Relaxed structures from a DFT study of interstitial H in amorphous Ga-Zn oxide (Ga:Zn = 5:1)

They can include metastable forms and reference structures, such as a clean host or a free molecule. Learned potentials proposed many of the starting structures, and made any amorphous part.

A periodic cell (Ga60HO102Zn12, charge -1), relaxed in r2SCAN:
175
Lattice="12.803 0 0 0 12.803 0 0 0 12.803" pbc="T T T"
O 7.691 9.321 0.035
Zn 11.764 10.668 0.014
O 0.449 2.144 0.101
O 2.453 8.17 0.086
Ga 9.581 3.189 0.334
Ga 2.453 9.948 0.294
Ga 3.978 7.226 0.391
O 10.162 1.479 0.48
O 5.361 0.228 0.575
O 7.604 6.333 0.608
O 9.055 11.817 0.606
Ga 2.176 2.167 0.814
O 11.051 4.293 0.803
O 10.478 9.293 0.842
O 12.657 7.298 0.925
Ga 7.164 12.473 0.942
O 5.57 4.194 1.089
Ga 7.003 7.974 1.124
Ga 5.868 2.147 1.175
O 11.97 12.252 1.248
O 2.315 0.343 1.398
O 1.092 10.482 1.448
O 3.889 10.517 1.436
O 8.355 3.63 1.645
Zn 1.177 5.957 1.568
Ga 8.748 10.143 1.627
Ga 4.025 12.361 1.631
O 5.232 8.019 1.687
Ga 7.103 5.011 1.757
O 3.123 6.125 1.837
Ga 10.229 12.724 1.776
O 7.351 1.287 2.005
Ga 11.43 8.138 1.985
O 4.357 2.206 2.217
O 1.932 3.349 2.211
Zn 3.84 4.165 2.238
O 7.032 11.152 2.227
Ga 0.774 12.34 2.214
Ga 10.99 5.049 2.513
O 8.127 8.598 2.525
O 10.322 6.803 2.766
Ga 4.474 9.277 2.848
O 9.903 11.059 2.825
O 12.753 5.308 2.941
Ga 8.673 2.35 3.01
Ga 1.23 9.583 3.103
O 9.967 0.995 3.244
O 0.102 1.096 3.184
O 7.398 5.83 3.332
O 2.765 8.611 3.327
O 4.688 12.559 3.337
O 12.474 8.696 3.425
O 10.205 3.795 3.541
Ga 3.414 6.656 3.638
Ga 1.247 2.488 3.688
Ga 8.957 7.569 3.824
O 1.214 11.35 3.81
Ga 4.408 1.467 3.915
O 4.386 5.011 3.901
Ga 6.324 11.578 3.907
O 4.894 7.656 4.297
O 5.181 10.137 4.349
Ga 11.367 0.851 4.495
O 2.813 2.127 4.613
Ga 6.329 6.505 4.617
Ga 9.739 10.642 4.571
Ga 0.352 5.212 4.718
O 1.982 6.127 4.75
O 8.203 2.724 4.77
O 10.105 8.831 4.899
O 5.434 2.545 4.994
O 7.914 10.746 5.045
O 6.59 0.153 5.137
O 0.483 3.421 5.098
O 7.797 7.484 5.237
Ga 9.806 3.549 5.317
Zn 11.944 8.054 5.276
O 10.768 11.953 5.382
Ga 1.396 12.208 5.411
Ga 4.71 4.181 5.518
O 0.032 0.612 5.703
O 10.915 2.155 5.772
O 11.986 6.119 5.772
Ga 4.6 9.032 5.84
O 3.019 0.019 5.884
Ga 6.988 1.892 5.902
O 5.781 5.563 6.104
O 0.95 8.45 6.179
Zn 7.927 9.031 6.287
Ga 2.107 7.002 6.358
Ga 3.009 1.951 6.537
Ga 7.435 11.946 6.52
Ga 12.61 2.369 6.648
O 9.658 4.819 6.567
O 3.812 7.528 6.662
O 3.383 10.232 6.676
O 3.497 3.768 6.823
O 0.639 11.214 6.814
Ga 11.721 12.009 6.98
O 8.122 0.76 7.087
O 5.992 8.693 7.175
Ga 1.685 9.771 7.242
Ga 3.999 12.081 7.247
O 6.653 3.116 7.349
Ga 11.285 5.357 7.449
O 5.746 11.511 7.374
O 1.449 1.811 7.528
O 4.391 1.217 7.602
Ga 5.449 6.721 7.566
O 8.105 10.53 7.609
O 12.256 3.772 7.841
Zn 8.103 4.511 7.804
O 1.672 6.073 7.849
O 7.23 6.232 8.15
O 12.018 0.605 8.261
O 10.84 10.998 8.324
Zn 3.084 4.752 8.447
O 11.9 6.979 8.388
O 9.44 8.232 8.519
Ga 6.198 10.117 8.508
Ga 5.512 2.324 8.569
O 2.787 11.97 8.72
Ga 1.188 0.337 8.789
Ga 8.398 1.284 8.837
O 9.068 2.962 8.844
O 4.373 6.104 8.947
Ga 0.803 7.242 8.934
O 1.381 9.069 8.951
Ga 9.325 10.046 8.96
O 10.155 5.344 9.117
Ga 7.764 7.564 9.276
O 6.671 1.217 9.533
Zn 0.409 3.175 9.452
Ga 10.475 7.088 9.649
H 6.053 7.604 9.688
O 7.39 9.378 9.72
Ga 11.288 12.281 9.66
O 9.441 0.158 9.843
O 0.341 11.76 9.77
O 4.524 3.163 9.904
O 2.036 4.119 9.985
O 5.157 10.536 10.048
Ga 10.112 3.787 10.08
O 1.448 1.536 10.175
Ga 3.762 11.669 10.294
Ga 1.11 10.262 10.369
Ga 3.088 2.191 10.596
Ga 5.178 6.519 10.572
O 1.116 6.872 10.715
O 4.204 0.553 10.821
O 11.761 3.36 10.828
O 8.704 7.105 10.796
O 9.579 10.324 10.789
O 6.244 5.084 11.025
Ga 6.009 0.822 11.233
O 11.166 7.638 11.236
Ga 2.088 5.376 11.294
Zn 6.281 9.437 11.364
O 2.581 10.8 11.424
Ga 9.146 12.018 11.47
O 11.168 12.226 11.546
O 9.055 3.943 11.587
Zn 7.985 5.553 11.657
Ga 5.078 3.916 11.84
O 0.206 9.587 11.79
O 7.305 12.435 11.82
O 3.818 5.671 11.866
O 5.247 7.851 11.912
Zn 9.495 8.648 11.882
Ga 0.038 7.748 11.975
O 6.189 2.408 12.164
O 3.342 2.851 12.338
Zn 11.921 0.885 12.514
Ga 12.458 3.766 12.514
O 0.993 4.965 12.684

A periodic cell (Ga60HO102Zn12, charge -1), relaxed in HSE06:
175
Lattice="12.803 0 0 0 12.803 0 0 0 12.803" pbc="T T T"
O 7.691 9.308 0.044
Zn 11.756 10.673 0.01
O 0.444 2.144 0.094
O 2.463 8.182 0.098
Ga 9.581 3.193 0.341
Ga 2.461 9.956 0.298
Ga 3.978 7.227 0.388
O 10.155 1.482 0.481
O 5.365 0.223 0.591
O 7.587 6.325 0.616
O 9.056 11.817 0.605
Ga 2.164 2.159 0.807
O 11.053 4.286 0.812
O 10.481 9.297 0.847
O 12.648 7.298 0.907
Ga 7.167 12.476 0.948
O 5.564 4.179 1.081
Ga 7.013 7.968 1.142
Ga 5.866 2.135 1.173
O 11.971 12.256 1.253
O 2.318 0.344 1.405
O 3.89 10.525 1.442
O 1.105 10.492 1.452
O 8.352 3.622 1.646
Zn 1.175 5.964 1.556
Ga 8.751 10.146 1.624
Ga 4.027 12.366 1.645
O 5.237 8.033 1.674
Ga 7.091 4.996 1.754
O 3.125 6.133 1.84
Ga 10.229 12.724 1.775
O 7.355 1.289 2.001
Ga 11.439 8.14 1.979
O 4.373 2.199 2.23
O 1.94 3.328 2.21
Zn 3.84 4.157 2.238
O 7.042 11.161 2.236
Ga 0.776 12.34 2.216
Ga 10.992 5.054 2.516
O 8.142 8.601 2.525
O 10.33 6.812 2.768
Ga 4.472 9.273 2.843
O 9.893 11.069 2.826
O 12.753 5.311 2.939
Ga 8.674 2.347 3.011
Ga 1.238 9.591 3.101
O 9.984 1.007 3.234
O 0.114 1.091 3.196
O 7.357 5.799 3.329
O 2.77 8.621 3.333
O 4.688 12.559 3.349
O 12.489 8.694 3.41
O 10.193 3.814 3.541
Ga 3.418 6.649 3.64
Ga 1.263 2.479 3.691
Ga 8.994 7.611 3.834
O 1.21 11.353 3.812
Ga 4.417 1.467 3.921
O 4.345 4.992 3.914
Ga 6.32 11.577 3.911
O 4.896 7.647 4.287
O 5.188 10.124 4.344
Ga 11.374 0.857 4.494
O 2.819 2.105 4.621
Ga 6.34 6.513 4.617
Ga 9.741 10.66 4.573
Ga 0.36 5.216 4.712
O 1.974 6.151 4.75
O 8.216 2.706 4.772
O 10.124 8.852 4.886
O 5.44 2.542 5.001
O 6.597 0.145 5.141
O 0.503 3.427 5.087
O 7.923 10.748 5.062
O 7.814 7.486 5.219
Ga 9.809 3.55 5.312
Zn 11.962 8.055 5.269
O 10.771 11.964 5.384
Ga 1.39 12.209 5.412
Ga 4.715 4.177 5.521
O 0.03 0.612 5.707
O 10.935 2.171 5.757
O 11.992 6.116 5.767
Ga 4.593 9.034 5.837
O 3.009 0.009 5.896
Ga 6.994 1.888 5.903
O 5.777 5.57 6.095
O 0.952 8.457 6.19
Zn 7.889 9.041 6.275
Ga 2.111 7.017 6.356
Ga 3.012 1.944 6.542
Ga 7.424 11.945 6.533
Ga 12.627 2.381 6.633
O 9.669 4.806 6.572
O 3.818 7.529 6.65
O 3.378 10.226 6.681
O 3.507 3.756 6.825
O 0.631 11.212 6.808
Ga 11.722 12.016 6.982
O 8.114 0.756 7.096
O 5.988 8.695 7.165
Ga 1.68 9.78 7.249
Ga 3.992 12.076 7.252
O 6.656 3.105 7.35
Ga 11.294 5.353 7.447
O 5.737 11.503 7.378
O 1.448 1.801 7.52
O 4.391 1.21 7.602
Ga 5.449 6.72 7.563
O 8.087 10.532 7.624
O 12.272 3.774 7.829
Zn 8.105 4.508 7.8
O 1.679 6.099 7.848
O 7.23 6.236 8.144
O 12.021 0.596 8.268
O 10.829 11.007 8.32
Zn 3.073 4.758 8.437
O 11.903 6.975 8.387
O 9.443 8.235 8.527
Ga 6.194 10.11 8.509
Ga 5.511 2.316 8.566
O 2.787 11.971 8.727
Ga 1.184 0.337 8.791
Ga 8.399 1.289 8.84
O 9.06 2.967 8.864
O 4.377 6.097 8.937
Ga 0.8 7.251 8.935
O 1.374 9.076 8.954
Ga 9.321 10.046 8.953
O 10.175 5.341 9.12
Ga 7.768 7.557 9.272
O 6.673 1.221 9.532
Zn 0.411 3.18 9.456
Ga 10.476 7.087 9.64
H 6.036 7.6 9.672
O 7.378 9.356 9.714
Ga 11.283 12.278 9.658
O 9.445 0.172 9.849
O 0.339 11.758 9.769
O 4.524 3.142 9.908
O 2.031 4.135 9.979
O 5.157 10.532 10.045
Ga 10.109 3.793 10.09
O 1.463 1.54 10.163
Ga 3.765 11.659 10.294
Ga 1.109 10.266 10.373
Ga 3.103 2.166 10.602
Ga 5.168 6.506 10.567
O 1.105 6.879 10.716
O 4.216 0.535 10.826
O 11.758 3.366 10.831
O 8.702 7.095 10.788
O 9.554 10.336 10.778
O 6.23 5.078 11.032
Ga 6.016 0.825 11.228
O 11.157 7.658 11.219
Ga 2.079 5.381 11.289
Zn 6.273 9.409 11.358
O 2.582 10.795 11.422
Ga 9.143 12.026 11.467
O 11.162 12.222 11.542
O 9.063 3.954 11.598
Zn 7.972 5.555 11.662
Ga 5.07 3.908 11.845
O 0.204 9.591 11.79
O 7.311 12.453 11.831
O 3.806 5.668 11.864
O 5.23 7.837 11.898
Zn 9.483 8.655 11.87
Ga 0.021 7.757 11.964
O 6.176 2.401 12.166
O 3.337 2.835 12.338
Zn 11.905 0.884 12.524
Ga 12.455 3.765 12.514
O 0.988 4.961 12.677

A periodic cell (Ga60HO102Zn12, charge -1), relaxed in r2SCAN:
175
Lattice="12.803 0 0 0 12.803 0 0 0 12.803" pbc="T T T"
O 2.432 8.24 0.025
O 7.658 9.3 0.019
Zn 11.84 10.687 0.047
O 0.39 2.112 0.093
Ga 2.432 10.021 0.256
Ga 9.466 3.237 0.437
Ga 3.933 7.271 0.359
O 10.077 1.513 0.55
O 5.373 0.245 0.571
O 9.048 11.785 0.62
Ga 2.13 2.176 0.766
O 10.98 4.323 0.769
O 7.498 6.295 0.799
O 10.506 9.349 0.785
O 12.773 7.384 0.913
Ga 7.177 12.501 0.965
O 5.506 4.236 1.148
Ga 5.88 2.187 1.2
Ga 7.025 8.004 1.187
O 11.935 12.297 1.247
O 2.291 0.365 1.373
O 1.044 10.528 1.409
O 3.846 10.563 1.427
Zn 1.13 5.931 1.581
O 5.21 8.115 1.565
Ga 8.783 10.136 1.649
Ga 4.01 12.406 1.609
O 8.258 3.746 1.785
O 3.083 6.16 1.798
Ga 10.195 12.696 1.817
Ga 11.458 8.157 1.902
O 7.361 1.321 2.002
Ga 6.931 5.12 2.122
O 4.332 2.186 2.189
O 1.893 3.342 2.182
Zn 3.766 4.148 2.236
Ga 0.744 12.389 2.206
O 7.057 11.178 2.265
Ga 10.925 5.051 2.499
O 10.325 6.827 2.486
O 8.219 8.576 2.517
Ga 4.429 9.27 2.806
O 12.695 5.302 2.94
O 9.93 11.01 2.864
Ga 8.709 2.362 3.028
Ga 1.176 9.611 3.061
O 0.079 1.122 3.195
O 9.888 0.904 3.306
O 2.71 8.656 3.303
O 4.667 12.571 3.329
O 10.375 3.568 3.409
O 12.429 8.716 3.407
Ga 3.32 6.649 3.618
Ga 1.237 2.502 3.685
O 1.164 11.372 3.782
Ga 4.399 1.485 3.896
O 4.16 4.949 3.938
Ga 9.12 7.495 3.851
Ga 6.26 11.612 3.895
O 4.84 7.617 4.134
Ga 6.296 6.357 4.246
O 5.195 10.109 4.303
Ga 11.327 0.914 4.506
O 9.261 5.703 4.523
O 2.808 2.114 4.605
Ga 9.783 10.604 4.618
Ga 0.295 5.194 4.713
O 1.862 6.194 4.708
O 8.239 2.777 4.776
O 5.476 2.546 4.931
O 7.565 7.552 4.902
O 10.121 8.774 4.947
O 0.525 3.426 5.118
O 6.598 0.111 5.167
Ga 9.84 3.728 5.202
O 7.986 10.736 5.196
Zn 11.968 8.014 5.279
O 10.762 11.952 5.409
Ga 1.37 12.215 5.383
Ga 4.737 4.17 5.502
H 9.04 5.859 5.454
O -0.001 0.613 5.708
O 10.922 2.252 5.748
Ga 4.542 8.966 5.726
O 11.988 6.084 5.841
O 3.005 12.784 5.842
Ga 7.031 1.873 5.858
O 5.874 5.562 5.927
Zn 7.642 9.021 6.037
O 0.915 8.398 6.228
Ga 2.085 6.947 6.358
Ga 3.031 1.939 6.517
O 3.819 7.426 6.515
O 3.355 10.166 6.615
Ga 7.382 11.902 6.613
Ga 12.606 2.381 6.654
O 3.565 3.748 6.84
O 9.721 4.668 6.768
O 0.645 11.216 6.804
O 5.957 8.638 7.017
Ga 11.754 12.064 6.963
O 8.113 0.713 7.116
Ga 1.665 9.753 7.213
Ga 3.983 12.021 7.188
O 6.654 3.072 7.302
O 5.691 11.374 7.335
Ga 5.536 6.72 7.387
O 4.43 1.147 7.511
O 1.476 1.773 7.496
Ga 11.331 5.314 7.54
Zn 8.08 4.382 7.826
O 12.331 3.76 7.881
O 1.785 6.062 7.906
O 7.946 10.456 7.871
O 7.244 6.144 8.148
O 12.017 0.648 8.254
O 10.893 11.021 8.329
O 11.973 6.958 8.436
Ga 5.489 2.284 8.505
Zn 3.24 4.733 8.512
Ga 6.167 9.972 8.514
O 9.519 8.225 8.637
O 2.84 11.943 8.724
Ga 1.247 0.363 8.784
Ga 8.381 1.275 8.855
O 9.012 2.963 8.949
O 4.499 6.267 8.882
Ga 0.886 7.246 8.945
O 1.424 9.088 8.948
Ga 9.437 10.061 8.885
O 10.242 5.352 9.247
Ga 7.958 7.37 9.252
O 6.649 1.238 9.532
Zn 0.39 3.161 9.509
O 6.61 8.529 9.626
O 4.457 3.236 9.698
Ga 11.31 12.355 9.654
O 9.461 0.171 9.837
Ga 10.622 7.08 9.752
O 0.364 11.819 9.762
O 2.027 4.136 9.99
O 5.395 10.722 10.106
O 1.478 1.561 10.168
Ga 10.045 3.791 10.185
Ga 1.206 10.341 10.321
Ga 3.884 11.737 10.279
Ga 3.107 2.286 10.558
Ga 5.102 6.53 10.563
O 1.159 6.88 10.729
O 9.187 10.287 10.703
O 4.219 0.645 10.806
O 11.702 3.286 10.86
O 8.755 7.054 10.886
O 6.213 5.16 11.068
Ga 6.014 0.905 11.253
Ga 2.036 5.34 11.33
O 11.259 7.797 11.269
Zn 6.285 9.418 11.38
O 2.686 10.843 11.376
Ga 9.107 12.013 11.45
O 11.11 12.155 11.533
O 8.954 3.949 11.663
Zn 7.933 5.586 11.847
O 5.126 7.876 11.784
O 0.313 9.69 11.766
O 3.778 5.674 11.868
Zn 9.498 8.675 11.885
O 7.352 12.584 11.86
Ga 5.067 4.055 12.039
Ga 0.182 7.854 11.984
O 6.138 2.497 12.182
O 3.312 2.917 12.322
Zn 11.792 0.896 12.524
Ga 12.387 3.735 12.538
O 0.927 4.936 12.698

A periodic cell (Ga60HO102Zn12, charge -1), relaxed in HSE06:
175
Lattice="12.803 0 0 0 12.803 0 0 0 12.803" pbc="T T T"
O 2.455 8.259 0.025
O 7.642 9.3 0.008
O 0.357 2.154 0.093
Ga 2.436 10.027 0.257
Ga 3.925 7.267 0.363
Ga 9.479 3.282 0.463
O 5.356 0.259 0.584
O 10.051 1.537 0.55
O 9.026 11.821 0.614
Ga 2.082 2.185 0.773
O 7.436 6.312 0.787
O 10.489 9.411 0.766
O 10.968 4.311 0.924
O 0.002 7.436 0.899
Ga 7.163 12.527 0.962
Ga 5.852 2.184 1.206
O 5.474 4.229 1.152
Ga 7.012 8.025 1.193
O 11.922 12.3 1.239
O 2.264 0.369 1.368
O 1.046 10.517 1.407
O 3.836 10.578 1.429
Zn 1.08 5.953 1.622
O 5.195 8.125 1.558
Ga 8.77 10.177 1.633
Ga 3.983 12.42 1.599
O 8.221 3.732 1.778
O 3.062 6.161 1.817
Ga 11.441 8.171 1.829
Ga 10.184 12.728 1.809
O 7.332 1.33 2.018
Ga 6.911 5.104 2.087
O 4.309 2.19 2.198
O 1.857 3.319 2.215
Zn 3.726 4.148 2.242
O 10.172 6.897 2.163
Ga 0.735 12.351 2.196
O 7.022 11.215 2.262
O 8.15 8.666 2.541
Ga 10.81 5.176 2.689
Ga 4.41 9.269 2.793
O 9.88 11.067 2.866
Ga 8.682 2.366 3.041
O 12.629 5.372 2.999
Ga 1.161 9.575 3.052
O 0.068 1.074 3.199
O 9.921 0.944 3.299
O 2.714 8.648 3.319
O 4.602 12.578 3.333
O 12.417 8.666 3.362
O 10.213 3.625 3.525
Ga 3.345 6.636 3.63
Ga 1.199 2.463 3.706
Ga 9.206 7.585 3.741
O 1.158 11.336 3.777
Ga 4.344 1.492 3.894
O 4.209 4.934 3.931
Ga 6.183 11.636 3.864
O 4.877 7.593 4.132
Ga 6.284 6.281 4.224
O 5.198 10.087 4.287
O 10.193 6.144 4.416
Ga 11.362 0.822 4.503
O 2.769 2.108 4.625
Ga 9.78 10.632 4.617
Ga 0.315 5.163 4.736
O 1.913 6.126 4.719
O 8.194 2.685 4.816
O 7.721 7.3 4.829
O 10.146 8.84 4.884
O 5.43 2.502 4.96
O 0.431 3.376 5.113
O 6.603 0.047 5.168
Zn 11.93 7.928 5.233
Ga 9.838 3.435 5.327
H 9.934 5.804 5.294
O 8.025 10.664 5.288
O 10.801 11.941 5.402
Ga 1.4 12.168 5.379
Ga 4.726 4.151 5.514
O 0.053 0.58 5.702
Ga 4.523 8.965 5.731
O 10.923 2.068 5.837
Zn 7.565 8.888 5.788
O 3.021 12.771 5.84
Ga 6.963 1.813 5.888
O 5.856 5.543 5.926
O 12.242 6.078 6.028
O 0.922 8.392 6.188
Ga 2.056 6.927 6.357
Ga 3.044 1.92 6.527
O 3.803 7.43 6.506
O 9.755 4.733 6.591
O 3.338 10.16 6.609
Ga 7.376 11.855 6.639
Ga 12.622 2.3 6.711
O 3.555 3.732 6.845
O 0.656 11.19 6.801
O 6.002 8.615 6.944
Ga 11.785 12.045 6.965
O 8.054 0.701 7.127
Ga 1.657 9.717 7.2
Ga 3.977 12.008 7.194
O 6.65 3.076 7.299
O 5.661 11.326 7.309
Ga 5.529 6.719 7.37
O 4.456 1.136 7.503
O 1.502 1.747 7.512
Ga 11.382 5.292 7.559
Zn 8.101 4.426 7.756
O 12.288 3.691 7.917
O 1.818 6.084 7.937
O 7.916 10.603 8.032
O 7.249 6.161 8.116
O 12.039 0.649 8.235
O 10.884 11.051 8.328
Ga 5.481 2.301 8.504
Zn 3.231 4.724 8.528
O 11.987 6.927 8.515
Ga 6.185 9.989 8.519
O 9.518 8.261 8.642
O 2.849 11.956 8.734
Ga 1.265 0.359 8.806
Ga 8.372 1.3 8.842
O 9.032 2.987 8.895
O 4.517 6.254 8.873
O 1.421 9.086 8.945
Ga 9.432 10.094 8.903
Ga 0.901 7.243 8.973
O 10.184 5.359 9.168
Ga 7.95 7.396 9.21
O 6.654 1.295 9.545
Zn 0.364 3.17 9.577
O 6.58 8.52 9.593
Ga 11.303 12.38 9.643
O 4.419 3.225 9.683
Ga 10.588 7.075 9.75
O 0.356 11.818 9.748
O 9.464 0.221 9.839
O 2.007 4.144 10.02
O 5.376 10.715 10.11
O 1.47 1.561 10.184
Ga 10.023 3.823 10.171
Ga 1.195 10.341 10.312
Ga 3.88 11.736 10.292
Ga 3.095 2.285 10.578
Ga 5.084 6.511 10.56
O 9.228 10.317 10.725
O 4.22 0.644 10.809
O 1.168 6.886 10.754
O 8.733 7.059 10.846
O 11.676 3.387 10.904
O 6.189 5.147 11.075
Ga 6.01 0.929 11.246
O 11.221 7.748 11.291
Ga 2.012 5.335 11.367
Zn 6.255 9.396 11.367
O 2.664 10.851 11.376
Ga 9.098 12.047 11.441
O 11.106 12.204 11.517
O 8.978 3.991 11.676
O 0.274 9.688 11.732
Zn 7.912 5.609 11.837
O 5.116 7.853 11.776
O 3.761 5.667 11.881
Zn 9.481 8.681 11.883
O 7.338 12.61 11.859
Ga 0.147 7.857 11.961
Ga 5.046 4.064 12.063
O 6.104 2.503 12.193
O 3.285 2.913 12.339
Zn 11.769 0.928 12.543
Ga 12.331 3.788 12.619
O 0.906 4.951 12.738
Zn 11.809 10.72 12.798
